Relaxed structures from a DFT study of these cases:
- (3-aminopropyl)triethoxysilane adsorbed on bare W(110)
- the reaction APTES → Si(OEt)2(C3H8N)* + OEt* (APTES = (3-aminopropyl)triethoxysilane) on bare W(110)
- the reaction APTES → C9H22NO3Si* + H* (by C-H scission; APTES = (3-aminopropyl)triethoxysilane) on bare W(110)

They can include metastable forms and reference structures, such as a clean host or a free molecule. Learned potentials proposed many of the starting structures, and made any amorphous part.

A slab (C9H23NO3SiW64), relaxed in r2SCAN+rVV10 with the first 32 atoms held:
101
Lattice="10.9511 0 0 -3.6504 10.3248 0 0 0 30" pbc="T T F"
W 0.913 1.291 6
W 3.65 1.291 6
W 6.388 1.291 6
W 9.126 1.291 6
W 0 3.872 6
W 2.738 3.872 6
W 5.476 3.872 6
W 8.213 3.872 6
W -0.913 6.453 6
W 1.825 6.453 6
W 4.563 6.453 6
W 7.301 6.453 6
W -1.825 9.034 6
W 0.913 9.034 6
W 3.65 9.034 6
W 6.388 9.034 6
W 0 0 8.235
W 2.738 0 8.235
W 5.476 0 8.235
W 8.213 0 8.235
W -0.913 2.581 8.235
W 1.825 2.581 8.235
W 4.563 2.581 8.235
W 7.301 2.581 8.235
W -1.825 5.162 8.235
W 0.913 5.162 8.235
W 3.65 5.162 8.235
W 6.388 5.162 8.235
W -2.738 7.744 8.235
W 0 7.744 8.235
W 2.738 7.744 8.235
W 5.476 7.744 8.235
W 0.911 1.289 10.476
W 3.649 1.293 10.479
W 6.388 1.289 10.468
W 9.129 1.29 10.47
W 0 3.867 10.472
W 2.737 3.874 10.473
W 5.477 3.876 10.478
W 8.202 3.881 10.481
W 4.578 6.447 10.487
W -0.914 6.452 10.472
W 1.812 6.463 10.475
W 7.286 6.458 10.491
W -1.811 9.025 10.481
W 0.914 9.035 10.473
W 3.663 9.028 10.472
W 6.391 9.032 10.474
W 0.013 0.019 12.631
W 2.746 0.025 12.625
W 5.484 0.008 12.63
W 8.222 0.014 12.619
W -0.909 2.58 12.641
W 4.554 2.568 12.627
W 7.3 2.559 12.62
W 0.909 5.149 12.625
W 3.621 5.144 12.615
W -1.813 5.156 12.613
W 2.739 7.748 12.602
W -2.74 7.752 12.621
W 1.82 2.583 12.657
W 5.474 7.756 12.727
W 6.379 5.139 12.751
W 0.005 7.731 12.752
H -2.494 7.985 14.91
O 6.304 5.134 15.041
H -1.696 5.545 15.013
N 0.046 7.872 15.045
H 5.306 3.355 15.122
O 5.41 7.723 15.084
H 3.389 8.022 15.147
H 1.003 8.199 15.163
H -0.537 8.678 15.264
H 4.479 10.252 15.337
H 7.733 2.951 15.624
Si 6.513 6.644 15.701
C 5.855 3.977 15.833
H 0.498 5.971 15.774
C 8.245 7.306 15.761
C 4.241 8.165 15.827
C -1.638 6.224 15.882
C -0.222 6.767 15.991
C 4.375 9.61 16.22
C 7.031 3.242 16.412
H 5.169 4.34 16.598
H -2.665 7.983 16.629
H 4.109 7.508 16.689
H -1.825 5.588 16.753
H 3.474 9.928 16.751
H 6.675 2.332 16.901
H 5.242 9.778 16.864
H -0.047 7.124 17.015
H 7.557 3.85 17.153
O 6.081 6.363 17.265
H 6.573 8.241 18.023
C 6.274 7.242 18.365
H 8.282 6.607 18.827
H 5.309 7.354 18.871
C 7.308 6.68 19.315
H 7.015 5.682 19.644
H 7.41 7.32 20.193

A slab (C9H23NO3SiW64), relaxed in r2SCAN+rVV10 with the first 32 atoms held:
101
Lattice="10.9511 0 0 -3.6504 10.3248 0 0 0 30" pbc="T T F"
W 0.913 1.291 6
W 3.65 1.291 6
W 6.388 1.291 6
W 9.126 1.291 6
W 0 3.872 6
W 2.738 3.872 6
W 5.476 3.872 6
W 8.213 3.872 6
W -0.913 6.453 6
W 1.825 6.453 6
W 4.563 6.453 6
W 7.301 6.453 6
W -1.825 9.034 6
W 0.913 9.034 6
W 3.65 9.034 6
W 6.388 9.034 6
W 0 0 8.235
W 2.738 0 8.235
W 5.476 0 8.235
W 8.213 0 8.235
W -0.913 2.581 8.235
W 1.825 2.581 8.235
W 4.563 2.581 8.235
W 7.301 2.581 8.235
W -1.825 5.162 8.235
W 0.913 5.162 8.235
W 3.65 5.162 8.235
W 6.388 5.162 8.235
W -2.738 7.744 8.235
W 0 7.744 8.235
W 2.738 7.744 8.235
W 5.476 7.744 8.235
W 0.913 1.291 10.474
W 3.65 1.291 10.473
W 6.398 1.282 10.483
W 9.125 1.283 10.483
W 0.003 3.871 10.474
W 2.738 3.872 10.48
W 5.475 3.872 10.471
W 8.214 3.871 10.469
W -0.927 6.46 10.48
W 1.825 6.452 10.471
W 4.562 6.454 10.472
W 7.295 6.456 10.47
W -1.829 9.036 10.474
W 0.915 9.036 10.471
W 3.657 9.035 10.484
W 6.389 9.03 10.5
W 0.019 0.022 12.63
W 2.747 0.011 12.632
W -0.897 2.591 12.627
W 1.828 2.583 12.648
W 4.561 2.574 12.645
W 7.297 2.595 12.616
W 9.125 5.149 12.616
W 0.903 5.165 12.646
W 3.649 5.15 12.63
W 6.379 5.155 12.625
W 0.018 7.749 12.61
W 2.728 7.733 12.631
W 5.469 7.73 12.64
W 1.811 10.322 12.622
W 8.225 0.003 12.757
W -2.738 7.744 12.763
H 7.247 2.15 14.853
H 2.64 7.6 14.998
N -2.425 7.686 15.013
H -1.549 7.184 15.141
O 8.046 0.285 15.196
H -2.212 8.662 15.212
H 6.567 7.024 15.415
H 9.726 2.347 15.504
H 3.799 5.449 15.577
C 7.71 1.611 15.697
H 7.231 9.878 15.769
O 4.46 7.965 15.918
C 7.498 7.176 15.961
C 3.133 7.446 15.979
C 8.907 2.352 16.229
H 2.179 5.548 16.276
C 3.182 5.979 16.309
H 7.825 6.196 16.317
Si 4.879 9.48 16.323
H 6.921 1.5 16.442
H 8.631 3.394 16.409
H 2.537 8.015 16.703
C 6.707 9.493 16.655
C 7.291 8.144 17.114
H 9.26 1.922 17.169
H 3.61 5.816 17.302
H 6.874 10.251 17.429
H -2.703 8.305 17.624
O 4.048 9.933 17.666
H 6.627 7.667 17.842
H 3.945 8.193 18.783
C 4.193 9.255 18.909
H 5.237 9.311 19.243
H 2.242 9.835 19.598
C 3.279 9.896 19.928
H 7.187 0.622 20.058
H 3.37 9.392 20.892

A slab (C9H23NO3SiW64), relaxed in r2SCAN+rVV10 with the first 32 atoms held:
101
Lattice="10.9511 0 0 -3.6504 10.3248 0 0 0 30" pbc="T T F"
W 0.913 1.291 6
W 3.65 1.291 6
W 6.388 1.291 6
W 9.126 1.291 6
W 0 3.872 6
W 2.738 3.872 6
W 5.476 3.872 6
W 8.213 3.872 6
W -0.913 6.453 6
W 1.825 6.453 6
W 4.563 6.453 6
W 7.301 6.453 6
W -1.825 9.034 6
W 0.913 9.034 6
W 3.65 9.034 6
W 6.388 9.034 6
W 0 0 8.235
W 2.738 0 8.235
W 5.476 0 8.235
W 8.213 0 8.235
W -0.913 2.581 8.235
W 1.825 2.581 8.235
W 4.563 2.581 8.235
W 7.301 2.581 8.235
W -1.825 5.162 8.235
W 0.913 5.162 8.235
W 3.65 5.162 8.235
W 6.388 5.162 8.235
W -2.738 7.744 8.235
W 0 7.744 8.235
W 2.738 7.744 8.235
W 5.476 7.744 8.235
W 0.914 1.292 10.476
W 3.65 1.289 10.481
W 6.388 1.29 10.478
W 9.126 1.29 10.472
W 0.001 3.874 10.471
W 2.736 3.871 10.481
W 5.475 3.87 10.48
W 8.212 3.87 10.474
W -0.927 6.463 10.481
W 1.826 6.451 10.473
W 4.562 6.454 10.48
W 7.297 6.452 10.475
W -1.826 9.038 10.479
W 0.914 9.035 10.472
W 3.652 9.034 10.474
W 6.404 9.024 10.487
W 0.002 0.011 12.629
W 2.751 0.006 12.644
W 5.484 0.007 12.639
W 8.206 0 12.633
W 1.825 2.592 12.641
W 4.57 2.587 12.646
W 7.301 2.578 12.648
W 10.034 2.587 12.631
W 9.124 5.138 12.617
W 0.908 5.172 12.642
W 3.649 5.167 12.645
W 6.384 5.152 12.638
W 2.743 7.745 12.644
W 5.469 7.734 12.635
W 0.024 7.751 12.608
W 8.205 7.742 12.778
H -3.37 10.266 14.896
N -2.423 7.678 15.024
H -1.827 6.856 15.112
H 1.485 2.604 15.229
H -1.8 8.47 15.215
H 5.807 8.696 15.382
H 4.685 0.144 15.545
H 0.756 8.006 15.763
H 1.863 4.967 15.87
O -0.941 10.082 15.907
H 3.079 2.807 15.976
H 6.938 6.694 15.969
C 7.25 10.173 15.956
H 10.158 0.642 16.081
C 7.515 7.61 16.114
C 2.003 2.854 16.178
C 6.582 8.81 16.153
C 0.427 10.046 16.355
C 1.585 4.23 16.629
C 0.843 8.627 16.661
H 0.504 4.274 16.773
Si 1.492 0.296 16.888
H 1.89 8.6 16.974
H 8.056 7.536 17.063
H 6.069 8.789 17.118
H 4.197 0.37 17.231
O 1.665 1.891 17.181
H 0.226 8.201 17.454
H 2.077 4.491 17.568
O -2.125 9.885 18.339
H 2.82 0.835 19.348
C 2.028 0.11 19.56
H 0.503 1.605 19.79
H -1.182 9.605 20.119
C 0.917 0.765 20.349
H 0.12 0.049 20.551
H 1.297 1.138 21.302

A slab (C9H23NO3SiW64), relaxed in r2SCAN+rVV10 with the first 32 atoms held:
101
Lattice="10.9511 0 0 -3.6504 10.3248 0 0 0 30" pbc="T T F"
W 0.913 1.291 6
W 3.65 1.291 6
W 6.388 1.291 6
W 9.126 1.291 6
W 0 3.872 6
W 2.738 3.872 6
W 5.476 3.872 6
W 8.213 3.872 6
W -0.913 6.453 6
W 1.825 6.453 6
W 4.563 6.453 6
W 7.301 6.453 6
W -1.825 9.034 6
W 0.913 9.034 6
W 3.65 9.034 6
W 6.388 9.034 6
W 0 0 8.235
W 2.738 0 8.235
W 5.476 0 8.235
W 8.213 0 8.235
W -0.913 2.581 8.235
W 1.825 2.581 8.235
W 4.563 2.581 8.235
W 7.301 2.581 8.235
W -1.825 5.162 8.235
W 0.913 5.162 8.235
W 3.65 5.162 8.235
W 6.388 5.162 8.235
W -2.738 7.744 8.235
W 0 7.744 8.235
W 2.738 7.744 8.235
W 5.476 7.744 8.235
W 0.922 1.28 10.488
W 3.651 1.29 10.476
W 6.387 1.289 10.467
W 9.136 1.286 10.468
W -0.001 3.871 10.466
W 2.736 3.872 10.477
W 5.472 3.871 10.48
W 8.201 3.878 10.474
W 4.573 6.444 10.487
W -0.912 6.459 10.471
W 1.828 6.453 10.473
W 7.301 6.455 10.473
W -1.833 9.047 10.495
W 0.902 9.041 10.481
W 3.65 9.031 10.466
W 6.395 9.031 10.475
W 5.483 0.001 12.621
W -0.917 2.607 12.624
W 1.834 2.603 12.613
W 4.566 2.579 12.634
W 7.302 2.562 12.616
W -1.8 5.158 12.6
W 3.644 5.153 12.646
W 0.026 7.715 12.614
W 2.736 7.736 12.647
W 5.451 7.75 12.618
W 4.543 10.316 12.611
W 10.93 0.006 12.716
W 0.92 5.163 12.653
W 6.386 5.176 12.75
W -2.736 7.738 12.673
W -0.904 10.317 12.762
H 8.27 6.947 14.59
O 10.855 0.13 14.945
O -0.99 10.082 15.003
H 10.098 2.032 15.067
N 6.591 5.048 15.05
H 5.937 7.917 15.07
H 6.126 4.153 15.194
H 7.582 4.862 15.193
H 1.725 9.886 15.323
H 3.752 1.443 15.383
Si -2.501 9.451 15.411
H 8.268 0.378 15.534
C 8.036 7.623 15.464
C 10.251 1.182 15.748
C 6.563 7.445 15.848
C 3.527 0.514 15.913
H 5.007 5.985 16.026
C 6.1 6.011 16.065
H -2.241 7.181 16.214
C 1.128 10.064 16.225
C 8.947 0.709 16.328
H 0.014 1.482 16.514
H 0.907 9.09 16.668
H 2.946 0.74 16.807
H 6.342 8.001 16.766
H 5.393 0.313 16.925
H 8.464 1.536 16.855
O -2.573 9.797 17.044
H 5.454 10.214 17.03
H 6.418 5.666 17.056
H -0.999 8.669 17.8
C -1.988 9.047 18.092
H -2.615 8.172 18.31
H 2.433 0.443 19.138
C -1.869 9.914 19.326
H -2.85 10.292 19.616
H -1.456 9.342 20.159

A slab (C9H23NO3SiW64), relaxed in r2SCAN+rVV10 with the first 32 atoms held:
101
Lattice="10.9511 0 0 -3.6504 10.3248 0 0 0 30" pbc="T T F"
W 0.913 1.291 6
W 3.65 1.291 6
W 6.388 1.291 6
W 9.126 1.291 6
W 0 3.872 6
W 2.738 3.872 6
W 5.476 3.872 6
W 8.213 3.872 6
W -0.913 6.453 6
W 1.825 6.453 6
W 4.563 6.453 6
W 7.301 6.453 6
W -1.825 9.034 6
W 0.913 9.034 6
W 3.65 9.034 6
W 6.388 9.034 6
W 0 0 8.235
W 2.738 0 8.235
W 5.476 0 8.235
W 8.213 0 8.235
W -0.913 2.581 8.235
W 1.825 2.581 8.235
W 4.563 2.581 8.235
W 7.301 2.581 8.235
W -1.825 5.162 8.235
W 0.913 5.162 8.235
W 3.65 5.162 8.235
W 6.388 5.162 8.235
W -2.738 7.744 8.235
W 0 7.744 8.235
W 2.738 7.744 8.235
W 5.476 7.744 8.235
W 0.913 1.288 10.479
W 3.651 1.292 10.476
W 6.387 1.29 10.47
W 9.127 1.292 10.469
W -0.001 3.871 10.474
W 2.723 3.88 10.48
W 5.474 3.873 10.473
W 8.201 3.879 10.474
W -0.9 6.444 10.475
W 4.578 6.448 10.489
W 1.826 6.455 10.47
W 7.287 6.459 10.486
W -1.825 9.032 10.473
W 0.912 9.039 10.473
W 3.662 9.024 10.482
W 6.386 9.03 10.479
W 0.011 0.014 12.627
W 5.473 0.002 12.642
W 8.217 0.02 12.626
W 1.816 2.561 12.63
W 4.55 2.563 12.63
W 7.297 2.565 12.616
W 10.029 2.578 12.634
W 3.644 5.149 12.608
W 9.124 5.163 12.602
W 2.729 7.747 12.615
W -2.707 7.761 12.617
W 0.003 7.761 12.623
W 2.742 0.001 12.659
W 6.384 5.144 12.732
W 5.485 7.762 12.747
W 0.913 5.179 12.756
H 3.421 4.969 15.038
H 2.631 7.401 15.002
N 0.852 5.097 15.052
O 6.388 5.139 15.058
O 5.59 7.732 15.056
H 7.688 3.577 15.156
H -0.105 4.772 15.177
H 6.716 9.434 15.162
H 1.438 4.298 15.292
H 4.291 10.047 15.432
H 5.355 2.722 15.629
H 0.402 7.019 15.722
Si 5.371 6.241 15.763
C 6.058 8.883 15.839
C 7.009 4.079 15.852
C 3.603 5.676 15.872
C 2.532 6.76 15.896
C 1.111 6.225 15.975
C 4.898 9.727 16.287
C 5.993 3.122 16.422
H 7.6 4.564 16.632
H 2.676 7.438 16.744
H 6.651 8.502 16.671
H 8.929 0.3 16.782
H 3.531 5.044 16.771
H 6.516 2.278 16.879
H 0.905 5.894 17.002
H 4.247 9.193 16.984
H 5.373 3.592 17.187
O 5.98 6.349 17.282
H 4.263 6.405 18.443
C 5.318 6.702 18.486
H 5.348 7.791 18.608
H 5.968 4.938 19.536
C 6.009 6.023 19.648
H 7.056 6.324 19.692
H 5.528 6.294 20.589

A slab (C9H23NO3SiW64), relaxed in r2SCAN+rVV10 with the first 32 atoms held:
101
Lattice="10.9511 0 0 -3.6504 10.3248 0 0 0 30" pbc="T T F"
W 0.913 1.291 6
W 3.65 1.291 6
W 6.388 1.291 6
W 9.126 1.291 6
W 0 3.872 6
W 2.738 3.872 6
W 5.476 3.872 6
W 8.213 3.872 6
W -0.913 6.453 6
W 1.825 6.453 6
W 4.563 6.453 6
W 7.301 6.453 6
W -1.825 9.034 6
W 0.913 9.034 6
W 3.65 9.034 6
W 6.388 9.034 6
W 0 0 8.235
W 2.738 0 8.235
W 5.476 0 8.235
W 8.213 0 8.235
W -0.913 2.581 8.235
W 1.825 2.581 8.235
W 4.563 2.581 8.235
W 7.301 2.581 8.235
W -1.825 5.162 8.235
W 0.913 5.162 8.235
W 3.65 5.162 8.235
W 6.388 5.162 8.235
W -2.738 7.744 8.235
W 0 7.744 8.235
W 2.738 7.744 8.235
W 5.476 7.744 8.235
W 6.377 9.024 10.439
W 0.933 1.291 10.465
W 3.654 1.286 10.481
W 6.385 1.291 10.494
W 9.123 1.294 10.477
W -0.002 3.87 10.468
W 2.74 3.877 10.478
W 5.478 3.871 10.482
W 8.197 3.885 10.48
W 4.573 6.442 10.482
W -0.91 6.455 10.471
W 1.825 6.456 10.473
W 7.302 6.452 10.481
W -1.829 9.042 10.49
W 0.89 9.047 10.483
W 3.644 9.038 10.472
W -0.905 2.594 12.64
W 1.821 2.589 12.613
W 4.513 2.621 12.639
W -1.809 5.154 12.615
W 0.909 5.166 12.646
W 3.637 5.163 12.639
W -2.729 7.719 12.626
W 0.016 7.726 12.618
W 2.726 7.731 12.63
W 5.451 7.775 12.608
W 4.606 10.296 12.642
W 7.265 10.323 12.625
W 5.453 0.023 12.677
W 7.283 2.598 12.68
W 6.39 5.159 12.781
W -0.893 10.324 12.806
O 7.005 0.844 14.084
H 5.694 8.057 14.83
Si -2.948 9.799 14.945
O -1.225 10.058 14.96
N 6.482 5.288 15.085
H 8.243 7.314 15.051
H -0.693 2.065 15.333
H 6.145 4.359 15.323
H 7.485 5.27 15.257
C 7.216 0.642 15.506
H 8.28 0.419 15.65
C 7.699 8.059 15.674
H 0.878 8.6 15.73
H 4.007 0.732 15.753
H 0.977 2.289 15.847
C 6.215 7.71 15.752
H 2.98 10.087 15.786
H 4.76 6.145 15.886
H 7.474 2.704 16.024
C 5.841 6.261 16.008
C 0.027 1.819 16.137
H 5.779 2.15 16.052
C -0.373 10.314 16.089
O 0.172 0.411 16.226
C 6.812 1.872 16.279
H 5.739 8.313 16.534
C 0.305 9.043 16.549
H -2.785 7.989 16.665
H 2.659 0.427 16.878
H -0.423 8.307 16.894
H 6.105 5.988 17.037
H 6.895 1.681 17.351
H -0.608 3.445 17.38
H 0.986 9.263 17.376
C -0.462 2.365 17.458
H 9.539 1.903 17.735
H 0.259 2.167 18.253

A slab (C9H23NO3SiW64), relaxed in r2SCAN+rVV10 with the first 32 atoms held:
101
Lattice="10.9511 0 0 -3.6504 10.3248 0 0 0 30" pbc="T T F"
W 0.913 1.291 6
W 3.65 1.291 6
W 6.388 1.291 6
W 9.126 1.291 6
W 0 3.872 6
W 2.738 3.872 6
W 5.476 3.872 6
W 8.213 3.872 6
W -0.913 6.453 6
W 1.825 6.453 6
W 4.563 6.453 6
W 7.301 6.453 6
W -1.825 9.034 6
W 0.913 9.034 6
W 3.65 9.034 6
W 6.388 9.034 6
W 0 0 8.235
W 2.738 0 8.235
W 5.476 0 8.235
W 8.213 0 8.235
W -0.913 2.581 8.235
W 1.825 2.581 8.235
W 4.563 2.581 8.235
W 7.301 2.581 8.235
W -1.825 5.162 8.235
W 0.913 5.162 8.235
W 3.65 5.162 8.235
W 6.388 5.162 8.235
W -2.738 7.744 8.235
W 0 7.744 8.235
W 2.738 7.744 8.235
W 5.476 7.744 8.235
W 0.923 1.28 10.483
W 3.655 1.294 10.473
W 6.391 1.288 10.465
W 9.138 1.283 10.468
W -0.001 3.871 10.456
W 2.732 3.875 10.472
W 5.471 3.87 10.477
W 8.202 3.879 10.475
W 4.572 6.447 10.485
W 7.297 6.447 10.473
W -0.928 6.468 10.483
W 1.823 6.456 10.468
W 0.9 9.041 10.48
W 3.652 9.031 10.462
W 6.406 9.021 10.49
W -1.837 9.05 10.495
W 5.494 0.003 12.62
W -0.915 2.605 12.615
W 1.832 2.614 12.606
W 4.564 2.587 12.618
W 7.303 2.557 12.619
W -1.797 5.131 12.607
W 0.902 5.167 12.644
W 3.617 5.161 12.628
W 0.018 7.728 12.612
W 2.734 7.735 12.645
W 5.44 7.752 12.615
W 4.544 10.32 12.616
W 2.76 0.014 12.735
W 10.93 0.024 12.722
W 6.352 5.143 12.761
W -2.728 7.77 12.823
H 7.863 6.026 13.615
O -0.014 0.173 14.963
O -0.978 10.27 14.981
H 9.979 1.985 15.084
N 6.142 5.08 15.05
C -2.636 7.832 15.096
H 6.089 4.076 15.208
H 5.212 5.445 15.25
H 3.966 1.49 15.304
H -1.707 7.297 15.342
H 1.654 9.719 15.393
H 8.329 0.163 15.542
H 6.188 7.573 15.475
Si -2.403 9.566 15.53
H 8.106 5.279 15.717
C 10.225 1.156 15.762
C 3.603 0.63 15.874
C 7.145 7.224 15.895
C 7.125 5.692 15.972
C 8.978 0.543 16.339
C 1.08 10.038 16.27
H -0.05 1.528 16.532
H 3.035 0.984 16.736
H 0.711 9.14 16.77
H 5.409 0.238 16.947
H 8.42 1.3 16.896
H 7.151 7.59 16.931
H 6.885 5.379 16.994
H 5.578 10.046 17.013
O -2.464 9.898 17.144
H -1.667 8.101 17.813
C -1.887 9.112 18.179
H -0.934 9.566 18.476
H 7.175 8.597 19.078
C -2.831 9.063 19.359
H -3.042 10.071 19.718
H -2.391 8.489 20.177

A slab (C9H23NO3SiW64), relaxed in r2SCAN+rVV10 with the first 32 atoms held:
101
Lattice="10.9511 0 0 -3.6504 10.3248 0 0 0 30" pbc="T T F"
W 0.913 1.291 6
W 3.65 1.291 6
W 6.388 1.291 6
W 9.126 1.291 6
W 0 3.872 6
W 2.738 3.872 6
W 5.476 3.872 6
W 8.213 3.872 6
W -0.913 6.453 6
W 1.825 6.453 6
W 4.563 6.453 6
W 7.301 6.453 6
W -1.825 9.034 6
W 0.913 9.034 6
W 3.65 9.034 6
W 6.388 9.034 6
W 0 0 8.235
W 2.738 0 8.235
W 5.476 0 8.235
W 8.213 0 8.235
W -0.913 2.581 8.235
W 1.825 2.581 8.235
W 4.563 2.581 8.235
W 7.301 2.581 8.235
W -1.825 5.162 8.235
W 0.913 5.162 8.235
W 3.65 5.162 8.235
W 6.388 5.162 8.235
W -2.738 7.744 8.235
W 0 7.744 8.235
W 2.738 7.744 8.235
W 5.476 7.744 8.235
W 0.928 1.285 10.487
W 3.649 1.296 10.474
W 6.387 1.29 10.468
W 9.138 1.285 10.472
W 0.002 3.87 10.471
W 2.735 3.873 10.48
W 5.471 3.873 10.48
W 8.196 3.877 10.475
W 4.575 6.441 10.486
W 7.298 6.447 10.467
W -0.905 6.452 10.468
W 1.819 6.457 10.479
W -1.827 9.04 10.506
W 0.901 9.036 10.487
W 3.652 9.031 10.459
W 6.395 9.039 10.468
W 5.492 0.023 12.592
W 8.21 0.003 12.607
W -0.909 2.614 12.618
W 1.828 2.577 12.644
W 4.557 2.572 12.637
W 7.307 2.585 12.617
W -1.799 5.16 12.595
W 3.639 5.152 12.644
W 2.742 7.745 12.625
W 8.183 7.696 12.609
W 5.455 7.753 12.605
W 0.912 5.177 12.651
W 0.028 7.735 12.713
W 0.008 0.001 12.758
W 6.389 5.176 12.766
W -0.933 10.313 12.751
O -0.413 8.924 14.506
H -2.427 7.105 14.851
H 1.544 9.459 14.948
O 6.927 10.308 14.912
H 7.897 0.565 15.024
H 6.045 7.978 14.979
Si -2.411 9.612 14.973
N 6.661 5.151 15.068
H 7.662 4.993 15.174
H 6.226 4.255 15.284
H 1.536 2.016 15.416
H 9.967 1.859 15.507
C 0.638 9.121 15.486
H 1.257 7.055 15.552
C 8.118 7.852 15.578
H 3.982 1.791 15.731
C 9.887 0.816 15.849
C 6.634 7.583 15.826
C 8.44 0.41 15.972
H 5.115 6.102 16.09
C 6.208 6.143 16.082
C 0.932 7.845 16.235
H 0.309 9.908 16.157
O 1.842 0.137 16.268
C 1.924 1.561 16.343
H 4.677 9.691 16.266
H -2.235 7.653 16.477
C 3.34 2.034 16.584
H 7.941 1.045 16.71
H 3.339 3.121 16.702
H 6.296 8.163 16.692
H 10.398 0.724 16.81
H 0.05 7.499 16.778
H 1.73 8.029 16.959
H 6.569 5.818 17.065
H 1.276 1.892 17.161
H 3.756 1.583 17.488
